Relaxed crystal structures

NaLi3V4O12 (C2), relaxed in r2SCAN:
{"group": "C2", "cell": {"a": 10.19, "b": 8.92, "c": 5.792, "beta": 110.77}, "sites": [["Na", "2a", 0, 0.0029, 0], ["Li", "2a", 0, 0.3772, 0], ["Li", "2b", 0, 0.1999, 0.5], ["Li", "2b", 0, 0.534, 0.5], ["V", "4c", 0.2092, 0.6944, 0.992], ["V", "4c", 0.2112, 0.8817, 0.4941], ["O", "4c", 0.1146, 0.3898, 0.404], ["O", "4c", 0.1178, 0.1924, 0.8979], ["O", "4c", 0.1442, 0.7842, 0.6979], ["O", "4c", 0.1448, 0.0508, 0.4463], ["O", "4c", 0.1433, 0.7925, 0.1991], ["O", "4c", 0.1455, 0.5236, 0.9418]]}

Na3Li12MgV15SiO48 (P1), relaxed in r2SCAN:
{"group": "P1", "cell": {"a": 10.127, "b": 8.8, "c": 11.497, "alpha": 90.05, "beta": 110.4, "gamma": 90.38}, "sites": [["Mg", "1a", 0.0049, 0.0007, 0.0349], ["Na", "1a", -0.0103, 0.0036, 0.5076], ["Na", "1a", 0.5081, 0.502, -0.0098], ["Na", "1a", 0.5014, 0.4997, 0.4878], ["Li", "1a", 0.0003, 0.3783, 0.0068], ["Li", "1a", 0.0008, 0.3772, 0.4994], ["Li", "1a", 0.4963, 0.8669, -0.0039], ["Li", "1a", 0.4811, 0.8688, 0.4701], ["Li", "1a", 0.0133, 0.178, 0.2609], ["Li", "1a", -0.0044, 0.2011, 0.7482], ["Li", "1a", 0.486, 0.7065, 0.2423], ["Li", "1a", 0.4999, 0.7005, 0.7395], ["Li", "1a", 0.0346, 0.534, 0.2716], ["Li", "1a", 0.0077, 0.537, 0.7304], ["Li", "1a", 0.4867, 0.0275, 0.2643], ["Li", "1a", 0.4857, 0.033, 0.7622], ["V", "1a", 0.2118, 0.6902, 0.484], ["V", "1a", 0.209, 0.6746, 0.996], ["V", "1a", 0.7974, 0.7166, 0.0007], ["V", "1a", 0.7948, 0.7104, 0.5079], ["V", "1a", 0.701, 0.2127, 0.4945], ["V", "1a", 0.7009, 0.2022, 0.9916], ["V", "1a", 0.28, 0.1662, 0.004], ["V", "1a", 0.2853, 0.1699, 0.5047], ["Si", "1a", 0.2065, 0.8654, 0.2385], ["V", "1a", 0.1979, 0.8554, 0.7408], ["V", "1a", 0.7802, 0.8979, 0.2506], ["V", "1a", 0.7801, 0.9135, 0.7502], ["V", "1a", 0.7161, 0.4013, 0.2488], ["V", "1a", 0.7251, 0.4025, 0.7526], ["V", "1a", 0.2928, 0.3517, 0.2547], ["V", "1a", 0.2956, 0.3548, 0.7552], ["O", "1a", 0.1183, 0.3665, 0.2085], ["O", "1a", 0.1217, 0.3735, 0.6993], ["O", "1a", 0.8901, 0.4091, 0.3042], ["O", "1a", 0.9, 0.4013, 0.8024], ["O", "1a", 0.6058, 0.9024, 0.196], ["O", "1a", 0.6068, 0.9026, 0.7044], ["O", "1a", 0.3739, 0.8682, 0.2883], ["O", "1a", 0.3719, 0.867, 0.7891], ["O", "1a", 0.1128, 0.1894, 0.4535], ["O", "1a", 0.1034, 0.1558, 0.9604], ["O", "1a", 0.8743, 0.1694, 0.042], ["O", "1a", 0.8743, 0.2011, 0.5476], ["O", "1a", 0.6222, 0.6948, 0.4494], ["O", "1a", 0.6243, 0.7033, 0.944], ["O", "1a", 0.3821, 0.6857, 0.0444], ["O", "1a", 0.3852, 0.6874, 0.5444], ["O", "1a", 0.147, 0.748, 0.3243], ["O", "1a", 0.1358, 0.7262, 0.8337], ["O", "1a", 0.8514, 0.8215, 0.1409], ["O", "1a", 0.8498, 0.8289, 0.6424], ["O", "1a", 0.6442, 0.3272, 0.359], ["O", "1a", 0.6522, 0.3241, 0.8617], ["O", "1a", 0.3569, 0.2263, 0.1616], ["O", "1a", 0.3602, 0.2254, 0.6657], ["O", "1a", 0.1199, 0.0212, 0.2136], ["O", "1a", 0.1286, 0.0251, 0.7324], ["O", "1a", 0.8419, 0.0707, 0.2829], ["O", "1a", 0.8266, 0.0916, 0.7637], ["O", "1a", 0.6529, 0.5715, 0.2118], ["O", "1a", 0.671, 0.578, 0.7276], ["O", "1a", 0.366, 0.5193, 0.2678], ["O", "1a", 0.373, 0.5204, 0.7672], ["O", "1a", 0.1415, 0.7916, 0.0923], ["O", "1a", 0.1366, 0.7876, 0.5852], ["O", "1a", 0.8535, 0.7985, 0.3946], ["O", "1a", 0.8669, 0.8433, 0.9082], ["O", "1a", 0.6489, 0.2962, 0.105], ["O", "1a", 0.644, 0.3099, 0.6058], ["O", "1a", 0.3586, 0.2786, 0.409], ["O", "1a", 0.3479, 0.2839, 0.9094], ["O", "1a", 0.1527, 0.5152, 0.4716], ["O", "1a", 0.1646, 0.4963, 1], ["O", "1a", 0.8705, 0.5485, 0.0279], ["O", "1a", 0.8726, 0.5449, 0.5501], ["O", "1a", 0.6235, 0.0455, 0.4542], ["O", "1a", 0.6104, 0.0444, 0.9469], ["O", "1a", 0.3378, -0.0041, 0.0032], ["O", "1a", 0.3238, -0.009, 0.502]]}

Na3Li12MgV15SiO48 (P1), no spin, relaxed in r2SCAN:
{"group": "P1", "cell": {"a": 10.091, "b": 8.808, "c": 11.452, "alpha": 90.16, "beta": 110.19, "gamma": 89.39}, "sites": [["Mg", "1a", 0.0149, -0.0055, -0.0279], ["Na", "1a", 0.0116, 0.002, 0.4954], ["Na", "1a", 0.4796, 0.5088, 0.0147], ["Na", "1a", 0.4929, 0.5029, 0.5113], ["Li", "1a", 0.0151, 0.4074, -0.0021], ["Li", "1a", -0.0022, 0.374, 0.5], ["Li", "1a", 0.492, 0.86, 0.0127], ["Li", "1a", 0.5032, 0.8732, 0.5048], ["Li", "1a", 0.0031, 0.1974, 0.2484], ["Li", "1a", 0, 0.2061, 0.7378], ["Li", "1a", 0.4843, 0.7026, 0.2378], ["Li", "1a", 0.4985, 0.6977, 0.7623], ["Li", "1a", -0.0045, 0.5348, 0.2751], ["Li", "1a", 0.0071, 0.5425, 0.7844], ["Li", "1a", 0.5143, 0.034, 0.2435], ["Li", "1a", 0.5026, 0.0359, 0.7404], ["V", "1a", 0.2028, 0.7115, 0.4995], ["Si", "1a", 0.2055, 0.7189, 1.0009], ["V", "1a", 0.7897, 0.6691, 0.011], ["V", "1a", 0.7868, 0.6749, 0.511], ["V", "1a", 0.715, 0.1762, 0.4976], ["V", "1a", 0.718, 0.1606, 0.994], ["V", "1a", 0.3011, 0.2086, 0.0107], ["V", "1a", 0.2992, 0.2118, 0.5056], ["V", "1a", 0.2192, 0.9043, 0.2511], ["V", "1a", 0.2151, 0.8995, 0.7588], ["V", "1a", 0.8018, 0.854, 0.263], ["V", "1a", 0.7993, 0.8574, 0.7639], ["V", "1a", 0.7063, 0.3538, 0.2445], ["V", "1a", 0.7084, 0.3602, 0.748], ["V", "1a", 0.2773, 0.4066, 0.2497], ["V", "1a", 0.282, 0.3999, 0.752], ["O", "1a", 0.1021, 0.4029, 0.1982], ["O", "1a", 0.1069, 0.4043, 0.6997], ["O", "1a", 0.8811, 0.3688, 0.2973], ["O", "1a", 0.8829, 0.3716, 0.7939], ["O", "1a", 0.6279, 0.8685, 0.2147], ["O", "1a", 0.6258, 0.8756, 0.7157], ["O", "1a", 0.394, 0.9016, 0.3043], ["O", "1a", 0.3898, 0.8986, 0.8068], ["O", "1a", 0.1259, 0.1992, 0.4522], ["O", "1a", 0.1269, 0.177, 0.959], ["O", "1a", 0.8936, 0.1365, 0.0372], ["O", "1a", 0.8887, 0.1879, 0.5502], ["O", "1a", 0.6139, 0.6905, 0.4596], ["O", "1a", 0.6168, 0.6823, 0.9601], ["O", "1a", 0.3725, 0.7134, 0.059], ["O", "1a", 0.3763, 0.6985, 0.5583], ["O", "1a", 0.1494, 0.8279, 0.3636], ["O", "1a", 0.1492, 0.8412, 0.8783], ["O", "1a", 0.8641, 0.7199, 0.1722], ["O", "1a", 0.8615, 0.7271, 0.674], ["O", "1a", 0.6409, 0.2246, 0.3351], ["O", "1a", 0.6453, 0.227, 0.8365], ["O", "1a", 0.3491, 0.3385, 0.1361], ["O", "1a", 0.3542, 0.3299, 0.6398], ["O", "1a", 0.167, 0.0807, 0.2302], ["O", "1a", 0.1576, 0.0729, 0.7201], ["O", "1a", 0.8722, 0.0222, 0.2706], ["O", "1a", 0.8821, 0.0229, 0.7834], ["O", "1a", 0.6297, 0.5203, 0.2316], ["O", "1a", 0.6347, 0.5285, 0.7376], ["O", "1a", 0.3306, 0.5804, 0.2847], ["O", "1a", 0.3418, 0.571, 0.7891], ["O", "1a", 0.1415, 0.8283, 0.0943], ["O", "1a", 0.1426, 0.7962, 0.6147], ["O", "1a", 0.864, 0.7851, 0.4182], ["O", "1a", 0.8629, 0.7949, 0.9212], ["O", "1a", 0.6534, 0.2804, 0.0911], ["O", "1a", 0.6426, 0.2895, 0.5925], ["O", "1a", 0.3568, 0.3033, 0.3923], ["O", "1a", 0.3549, 0.2931, 0.8939], ["O", "1a", 0.1276, 0.5447, 0.4567], ["O", "1a", 0.1189, 0.5671, 0.9575], ["O", "1a", 0.8339, 0.492, 0.0025], ["O", "1a", 0.8288, 0.4972, 0.5041], ["O", "1a", 0.6721, -0.0003, 0.5058], ["O", "1a", 0.6487, -0.0044, 0.9895], ["O", "1a", 0.3904, 0.0525, 0.0621], ["O", "1a", 0.3776, 0.0455, 0.5496]]}

Na3Li12ScV15O45(BO3) (P1), relaxed in PBEsol:
{"group": "P1", "cell": {"a": 10.054, "b": 8.907, "c": 11.416, "alpha": 89.27, "beta": 110.19, "gamma": 90.22}, "sites": [["Sc", "1a", 0.0444, -0.0131, 0.0298], ["Na", "1a", 0.0077, 0.0105, 0.4955], ["Na", "1a", 0.4895, 0.5045, 0.0142], ["Na", "1a", 0.4843, 0.5084, 0.5098], ["Li", "1a", 0.0054, 0.39, -0.008], ["Li", "1a", -0.0057, 0.3879, 0.4932], ["Li", "1a", 0.4969, 0.862, 0.0135], ["Li", "1a", 0.4893, 0.8809, 0.4925], ["Li", "1a", 0.0153, 0.1817, 0.2527], ["Li", "1a", -0.0043, 0.2029, 0.7351], ["Li", "1a", 0.4557, 0.7338, 0.2556], ["Li", "1a", 0.5011, 0.7009, 0.7605], ["Li", "1a", 0.0054, 0.5325, 0.265], ["Li", "1a", -0.0077, 0.5335, 0.7625], ["Li", "1a", 0.4912, 0.03, 0.2482], ["Li", "1a", 0.5053, 0.032, 0.7447], ["V", "1a", 0.2043, 0.7297, 0.4937], ["V", "1a", 0.1984, 0.7037, 0.9951], ["V", "1a", 0.7959, 0.6873, 0.0185], ["V", "1a", 0.7864, 0.6857, 0.5179], ["V", "1a", 0.7101, 0.1823, 0.4951], ["V", "1a", 0.7162, 0.1622, 0.9943], ["V", "1a", 0.302, 0.2028, 0.0041], ["V", "1a", 0.303, 0.2121, 0.5083], ["B", "1a", 0.234, 0.934, 0.2913], ["V", "1a", 0.2132, 0.9049, 0.7555], ["V", "1a", 0.7899, 0.8645, 0.2664], ["V", "1a", 0.8044, 0.8697, 0.7697], ["V", "1a", 0.7133, 0.3541, 0.2433], ["V", "1a", 0.703, 0.3577, 0.7454], ["V", "1a", 0.2877, 0.39, 0.2479], ["V", "1a", 0.2812, 0.4032, 0.7471], ["O", "1a", 0.1116, 0.387, 0.1957], ["O", "1a", 0.1052, 0.4051, 0.6922], ["O", "1a", 0.8891, 0.3704, 0.2991], ["O", "1a", 0.8791, 0.37, 0.7953], ["O", "1a", 0.6145, 0.8737, 0.22], ["O", "1a", 0.6299, 0.8784, 0.7252], ["O", "1a", 0.3724, 0.9127, 0.3122], ["O", "1a", 0.3891, 0.8997, 0.8103], ["O", "1a", 0.1292, 0.1969, 0.4468], ["O", "1a", 0.1255, 0.1696, 0.9593], ["O", "1a", 0.8948, 0.1458, 0.0381], ["O", "1a", 0.8849, 0.1956, 0.5472], ["O", "1a", 0.6123, 0.6954, 0.4634], ["O", "1a", 0.6213, 0.6874, 0.9593], ["O", "1a", 0.3755, 0.7019, 0.0602], ["O", "1a", 0.3778, 0.7091, 0.5582], ["O", "1a", 0.1666, 0.8573, 0.3676], ["O", "1a", 0.1421, 0.8481, 0.8745], ["O", "1a", 0.8569, 0.736, 0.1784], ["O", "1a", 0.861, 0.7332, 0.6818], ["O", "1a", 0.6398, 0.2321, 0.3333], ["O", "1a", 0.6416, 0.2224, 0.8355], ["O", "1a", 0.3556, 0.3274, 0.1305], ["O", "1a", 0.3509, 0.3456, 0.6309], ["O", "1a", 0.1461, 0.0364, 0.2065], ["O", "1a", 0.1601, 0.0782, 0.7182], ["O", "1a", 0.8585, 0.0323, 0.2682], ["O", "1a", 0.8761, 0.0353, 0.7706], ["O", "1a", 0.6411, 0.5187, 0.2299], ["O", "1a", 0.6311, 0.5227, 0.7416], ["O", "1a", 0.3443, 0.5598, 0.2864], ["O", "1a", 0.342, 0.5715, 0.7895], ["O", "1a", 0.1264, 0.7754, 0.0959], ["O", "1a", 0.143, 0.8045, 0.6131], ["O", "1a", 0.8579, 0.8017, 0.4236], ["O", "1a", 0.8686, 0.8243, 0.9343], ["O", "1a", 0.657, 0.2863, 0.0863], ["O", "1a", 0.6382, 0.2964, 0.5888], ["O", "1a", 0.363, 0.2821, 0.3882], ["O", "1a", 0.3539, 0.2889, 0.8864], ["O", "1a", 0.1246, 0.5673, 0.443], ["O", "1a", 0.1279, 0.5362, 0.9403], ["O", "1a", 0.8548, 0.5179, 0.0128], ["O", "1a", 0.8357, 0.5125, 0.5121], ["O", "1a", 0.6634, 0.0081, 0.5036], ["O", "1a", 0.6494, -0.0022, 0.9976], ["O", "1a", 0.3874, 0.0463, 0.0543], ["O", "1a", 0.3804, 0.0515, 0.5655]]}

Na2Li9MgV11SiO36 (P1), relaxed in r2SCAN:
{"group": "P1", "cell": {"a": 9.802, "b": 8.78, "c": 10.05, "alpha": 62.87, "beta": 107.9, "gamma": 91.4}, "sites": [["Mg", "1a", 0.0301, 0.9857, 0.0396], ["Na", "1a", 0.3346, 0.6575, 0.685], ["Na", "1a", 0.6703, 0.3385, 0.3275], ["Li", "1a", -0.0046, 0.3819, 0.0052], ["Li", "1a", 0.3346, 0.0352, 0.6666], ["Li", "1a", 0.6351, 0.7217, 0.312], ["Li", "1a", 0.1867, 0.0089, 0.3404], ["Li", "1a", 0.4943, 0.7074, 0.0142], ["Li", "1a", 0.8258, 0.3753, 0.6533], ["Li", "1a", 0.2049, 0.3553, 0.3564], ["Li", "1a", 0.4683, 0.0284, -0.0104], ["Li", "1a", 0.8128, 0.7174, 0.6427], ["V", "1a", 0.1412, 0.7564, 0.863], ["V", "1a", 0.4666, 0.4412, 0.5093], ["V", "1a", 0.7993, 0.0983, 0.1816], ["Si", "1a", 0.3001, 0.7839, 0.186], ["V", "1a", 0.6403, 0.4578, 0.8462], ["V", "1a", 0.9738, 0.1115, 0.5241], ["V", "1a", 0.8642, 0.6379, 0.1401], ["V", "1a", 0.5361, 0.9522, 0.4896], ["V", "1a", 0.1953, 0.2691, 0.8173], ["V", "1a", 0.6961, 0.9939, 0.8148], ["V", "1a", 0.3598, 0.298, 0.1483], ["V", "1a", 0.0278, 0.637, 0.4861], ["O", "1a", 0.3201, 0.5931, 0.3463], ["O", "1a", 0.6591, 0.2641, 0.0283], ["O", "1a", 0.9937, 0.91, 0.6997], ["O", "1a", 0.1613, 0.7778, 0.0385], ["O", "1a", 0.4923, 0.4571, 0.6872], ["O", "1a", 0.8328, 0.1122, 0.3608], ["O", "1a", 0.2236, 0.9306, 0.2026], ["O", "1a", 0.5839, 0.6185, 0.8639], ["O", "1a", 0.9114, 0.2699, 0.5426], ["O", "1a", 0.1004, 0.5657, 0.886], ["O", "1a", 0.4113, 0.2551, 0.5305], ["O", "1a", 0.7394, 0.917, 0.2063], ["O", "1a", 0.4451, 0.813, 0.1432], ["O", "1a", 0.7934, 0.4933, 0.8048], ["O", "1a", 0.1255, 0.1528, 0.4827], ["O", "1a", 0.292, 0.7873, 0.8198], ["O", "1a", 0.616, 0.4644, 0.463], ["O", "1a", 0.9472, 0.1114, 0.1281], ["O", "1a", 0.6764, 0.973, 0.6406], ["O", "1a", 0.3357, 0.2813, 0.9708], ["O", "1a", 0.0031, 0.6334, 0.3041], ["O", "1a", 0.857, 0.856, 0.9777], ["O", "1a", 0.508, 0.1397, 0.3031], ["O", "1a", 0.1687, 0.4669, 0.6398], ["O", "1a", 0.7297, 0.1877, 0.7812], ["O", "1a", 0.4199, 0.4793, 0.1271], ["O", "1a", 0.0893, 0.8157, 0.4746], ["O", "1a", 0.9156, 0.4814, 0.1132], ["O", "1a", 0.6015, 0.7863, 0.483], ["O", "1a", 0.2659, 0.1142, 0.8018], ["O", "1a", 0.5497, 0.9574, 0.8673], ["O", "1a", 0.2148, 0.2776, 0.2046], ["O", "1a", 0.8794, 0.6179, 0.5342], ["O", "1a", 0.71, 0.6084, 0.1749], ["O", "1a", 0.3828, 0.9217, 0.5285], ["O", "1a", 0.0463, 0.2146, 0.8671]]}

Na3Li12MgTiV15O48 (P1), no spin, relaxed in r2SCAN:
{"group": "P1", "cell": {"a": 10.185, "b": 8.872, "c": 11.545, "alpha": 89.51, "beta": 111.17, "gamma": 90.77}, "sites": [["Mg", "1a", -0.0299, 0.0349, -0.0145], ["Na", "1a", -0.0109, 0.0045, 0.5098], ["Na", "1a", 0.5124, 0.502, -0.0166], ["Na", "1a", 0.5042, 0.5066, 0.4925], ["Li", "1a", 0.006, 0.3871, 0.0044], ["Li", "1a", 0.0004, 0.3779, 0.4992], ["Li", "1a", 0.4933, 0.8713, -0.0056], ["Li", "1a", 0.4995, 0.8789, 0.5112], ["Li", "1a", -0.0067, 0.1971, 0.2504], ["Li", "1a", -0.0064, 0.1926, 0.7524], ["Li", "1a", 0.5019, 0.7012, 0.2451], ["Li", "1a", 0.5056, 0.712, 0.7402], ["Li", "1a", 0.0073, 0.534, 0.233], ["Li", "1a", 0.0047, 0.5303, 0.7234], ["Li", "1a", 0.4919, 0.037, 0.2662], ["Li", "1a", 0.4897, 0.0291, 0.7624], ["V", "1a", 0.2095, 0.6828, 0.4875], ["V", "1a", 0.2202, 0.6548, 0.9885], ["V", "1a", 0.8024, 0.7137, 0.0092], ["V", "1a", 0.7953, 0.7099, 0.5063], ["V", "1a", 0.701, 0.2146, 0.4973], ["V", "1a", 0.698, 0.2116, 0.993], ["V", "1a", 0.2874, 0.1747, 0.007], ["V", "1a", 0.2822, 0.175, 0.499], ["V", "1a", 0.1906, 0.8523, 0.2225], ["V", "1a", 0.1985, 0.851, 0.7408], ["V", "1a", 0.7766, 0.9008, 0.2519], ["Ti", "1a", 0.7789, 0.9038, 0.7508], ["V", "1a", 0.7173, 0.4011, 0.2497], ["V", "1a", 0.7239, 0.4066, 0.7537], ["V", "1a", 0.2965, 0.3614, 0.2533], ["V", "1a", 0.2952, 0.3507, 0.7529], ["O", "1a", 0.1216, 0.3706, 0.204], ["O", "1a", 0.121, 0.3655, 0.7024], ["O", "1a", 0.8919, 0.405, 0.3006], ["O", "1a", 0.8985, 0.4099, 0.8072], ["O", "1a", 0.6016, 0.9017, 0.1996], ["O", "1a", 0.5953, 0.9048, 0.6952], ["O", "1a", 0.3621, 0.8806, 0.2766], ["O", "1a", 0.3724, 0.8675, 0.7941], ["O", "1a", 0.1089, 0.1881, 0.4435], ["O", "1a", 0.1112, 0.1732, 0.9577], ["O", "1a", 0.8733, 0.1904, 0.0482], ["O", "1a", 0.8735, 0.1965, 0.5534], ["O", "1a", 0.6211, 0.7, 0.4464], ["O", "1a", 0.6296, 0.6997, 0.9415], ["O", "1a", 0.3915, 0.6848, 0.0391], ["O", "1a", 0.3829, 0.6916, 0.5423], ["O", "1a", 0.1342, 0.7382, 0.326], ["O", "1a", 0.1391, 0.7125, 0.8288], ["O", "1a", 0.8461, 0.8196, 0.1468], ["O", "1a", 0.8543, 0.8252, 0.6365], ["O", "1a", 0.6484, 0.3289, 0.3611], ["O", "1a", 0.6496, 0.3343, 0.8636], ["O", "1a", 0.3622, 0.232, 0.1667], ["O", "1a", 0.3549, 0.2221, 0.6614], ["O", "1a", 0.1008, 0.0118, 0.1778], ["O", "1a", 0.1269, 0.0164, 0.7351], ["O", "1a", 0.838, 0.0736, 0.2802], ["O", "1a", 0.8501, 0.0827, 0.7991], ["O", "1a", 0.6571, 0.5712, 0.214], ["O", "1a", 0.6679, 0.5793, 0.7206], ["O", "1a", 0.3685, 0.5292, 0.2663], ["O", "1a", 0.37, 0.5166, 0.7633], ["O", "1a", 0.1432, 0.7504, 0.0832], ["O", "1a", 0.1393, 0.7895, 0.5841], ["O", "1a", 0.8538, 0.8026, 0.3946], ["O", "1a", 0.872, 0.827, 0.9173], ["O", "1a", 0.6439, 0.2986, 0.1058], ["O", "1a", 0.6469, 0.3079, 0.6095], ["O", "1a", 0.3572, 0.2904, 0.4081], ["O", "1a", 0.358, 0.2789, 0.9078], ["O", "1a", 0.1614, 0.5072, 0.4886], ["O", "1a", 0.188, 0.4744, 0.9956], ["O", "1a", 0.8798, 0.547, 0.0465], ["O", "1a", 0.8713, 0.5426, 0.5457], ["O", "1a", 0.619, 0.0511, 0.4548], ["O", "1a", 0.6156, 0.0501, 0.9489], ["O", "1a", 0.3385, 0.0026, 0.01], ["O", "1a", 0.3221, 0.0002, 0.4885]]}

Na2Li9MgGeV11O36 (P1), relaxed in r2SCAN:
{"group": "P1", "cell": {"a": 9.855, "b": 9.075, "c": 9.907, "alpha": 68.19, "beta": 109.36, "gamma": 85.91}, "sites": [["Mg", "1a", 0.0386, 0.0391, 0.0122], ["Na", "1a", 0.3363, 0.6934, 0.6686], ["Na", "1a", 0.6727, 0.3376, 0.3395], ["Li", "1a", 0.0011, 0.4142, -0.0146], ["Li", "1a", 0.3468, 0.0922, 0.6383], ["Li", "1a", 0.659, 0.7436, 0.3033], ["Li", "1a", 0.1719, -0.0008, 0.3518], ["Li", "1a", 0.4901, 0.6558, 0.0375], ["Li", "1a", 0.8298, 0.3243, 0.6876], ["Li", "1a", 0.1597, 0.3578, 0.3418], ["Li", "1a", 0.5003, 0.0043, -0.0027], ["Li", "1a", 0.8325, 0.6806, 0.6815], ["V", "1a", 0.123, 0.7709, 0.862], ["V", "1a", 0.4535, 0.4507, 0.5102], ["V", "1a", 0.7926, 0.0999, 0.1781], ["Ge", "1a", 0.3174, 0.8119, 0.1854], ["V", "1a", 0.6389, 0.4587, 0.8547], ["V", "1a", 0.9811, 0.1223, 0.5164], ["V", "1a", 0.8606, 0.5944, 0.1612], ["V", "1a", 0.5359, 0.944, 0.4903], ["V", "1a", 0.2053, 0.2824, 0.821], ["V", "1a", 0.727, 0.9558, 0.8267], ["V", "1a", 0.3655, 0.295, 0.1631], ["V", "1a", 0.0342, 0.6324, 0.4876], ["O", "1a", 0.3363, 0.6303, 0.3508], ["O", "1a", 0.665, 0.2762, 0.023], ["O", "1a", 1.0157, 0.9459, 0.6887], ["O", "1a", 0.1452, 0.8206, 0.0265], ["O", "1a", 0.4837, 0.4667, 0.6939], ["O", "1a", 0.8278, 0.1152, 0.3608], ["O", "1a", 0.2382, 0.9825, 0.1937], ["O", "1a", 0.5875, 0.6167, 0.8828], ["O", "1a", 0.9227, 0.2807, 0.5409], ["O", "1a", 0.031, 0.6248, 0.8603], ["O", "1a", 0.3647, 0.3036, 0.5043], ["O", "1a", 0.7136, 0.9474, 0.1759], ["O", "1a", 0.4616, 0.8102, 0.126], ["O", "1a", 0.7833, 0.4734, 0.8012], ["O", "1a", 0.1241, 0.1451, 0.4626], ["O", "1a", 0.2854, 0.7225, 0.861], ["O", "1a", 0.6192, 0.4045, 0.5134], ["O", "1a", 0.9488, 0.0779, 0.1503], ["O", "1a", 0.7002, 0.9162, 0.6563], ["O", "1a", 0.3519, 0.2727, 0.9863], ["O", "1a", 0.0173, 0.5812, 0.3246], ["O", "1a", 0.8327, 0.7787, 0.994], ["O", "1a", 0.5079, 0.1341, 0.3305], ["O", "1a", 0.171, 0.4733, 0.6605], ["O", "1a", 0.8313, 0.0932, 0.8327], ["O", "1a", 0.4341, 0.4552, 0.1552], ["O", "1a", 0.1007, 0.7972, 0.4658], ["O", "1a", 0.906, 0.4351, 0.1316], ["O", "1a", 0.5717, 0.7915, 0.4482], ["O", "1a", 0.2634, 0.1296, 0.7892], ["O", "1a", 0.5654, 1.0167, 0.8259], ["O", "1a", 0.2033, 0.3227, 0.1752], ["O", "1a", 0.8759, 0.6578, 0.5078], ["O", "1a", 0.7154, 0.5853, 0.2094], ["O", "1a", 0.3914, 0.9353, 0.5414], ["O", "1a", 0.0579, 0.2568, 0.8711]]}

NaLi3V4O12 (P1), no spin, relaxed in r2SCAN:
{"group": "P1", "cell": {"a": 6.742, "b": 6.777, "c": 5.803, "alpha": 74.69, "beta": 104.89, "gamma": 97.45}, "sites": [["Na", "1a", 0.4931, 0.9891, 0.3969], ["Li", "1a", 0.1187, 0.6153, 0.4157], ["Li", "1a", 0.2939, 0.7943, 0.9023], ["Li", "1a", 0.9906, 0.4413, 0.9682], ["V", "1a", 0.0061, 0.0854, 0.3935], ["V", "1a", 0.4056, 0.3227, 0.9045], ["V", "1a", 0.59, 0.5113, 0.4022], ["V", "1a", 0.8225, 0.8967, 0.8966], ["O", "1a", 0.1089, 0.3227, 0.3365], ["O", "1a", 0.1849, 0.9188, 0.5035], ["O", "1a", 0.2189, 0.4847, 0.8064], ["O", "1a", 0.3054, 0.0864, 0.954], ["O", "1a", 0.4119, 0.6796, 0.2976], ["O", "1a", 0.5604, 0.3451, 0.1979], ["O", "1a", 0.5681, 0.3558, 0.697], ["O", "1a", 0.5875, 0.7926, 0.8493], ["O", "1a", 0.8193, 0.6292, 0.4349], ["O", "1a", 0.8436, 0.0545, 0.6022], ["O", "1a", 0.8529, 0.0613, 0.1015], ["O", "1a", 0.992, 0.7187, 0.994]]}

Na2Li9CuV12O36 (C2), relaxed in r2SCAN:
{"group": "C2", "cell": {"a": 17.892, "b": 9.349, "c": 9.593, "beta": 110.97}, "sites": [["Cu", "2a", 0, 0.0809, 0], ["Na", "4c", 0.3301, 0.0113, 0.3319], ["Li", "2a", 0, 0.4123, 0], ["Li", "4c", 0.3296, 0.3961, 0.3411], ["Li", "4c", 0.1705, 0.1867, 0.1613], ["Li", "2b", 0, 0.6661, 0.5], ["Li", "4c", 0.1645, 0.4994, 0.1633], ["Li", "2b", 0, 0.0013, 0.5], ["V", "4c", 0.9319, 0.6895, 0.1324], ["V", "4c", 0.2607, 0.7034, 0.4568], ["V", "4c", 0.6013, 0.6939, 0.7906], ["V", "4c", 0.0942, 0.8825, 0.2872], ["V", "4c", 0.4317, 0.8744, 0.6383], ["V", "4c", 0.7663, 0.8791, 0.9754], ["O", "4c", 0.1966, 0.8334, 0.3358], ["O", "4c", 0.5287, 0.8087, 0.6665], ["O", "4c", 0.8637, 0.8126, 1.0097], ["O", "4c", 0.031, 0.7509, 0.1683], ["O", "4c", 0.3601, 0.7685, 0.4984], ["O", "4c", 0.6962, 0.7787, 0.8279], ["O", "4c", 0.0791, 0.0409, 0.2013], ["O", "4c", 0.4265, 0.0367, 0.5711], ["O", "4c", 0.7618, 0.0439, 0.9136], ["O", "4c", 0.9189, 0.5311, 0.0496], ["O", "4c", 0.2477, 0.5465, 0.3724], ["O", "4c", 0.5945, 0.5359, 0.7105], ["O", "4c", 0.0754, 0.8902, 0.4439], ["O", "4c", 0.4122, 0.8735, 0.7953], ["O", "4c", 0.7418, 0.8715, 0.1271], ["O", "4c", 0.9147, 0.6824, 0.2901], ["O", "4c", 0.2437, 0.6933, 0.6147], ["O", "4c", 0.5827, 0.6825, 0.948]]}
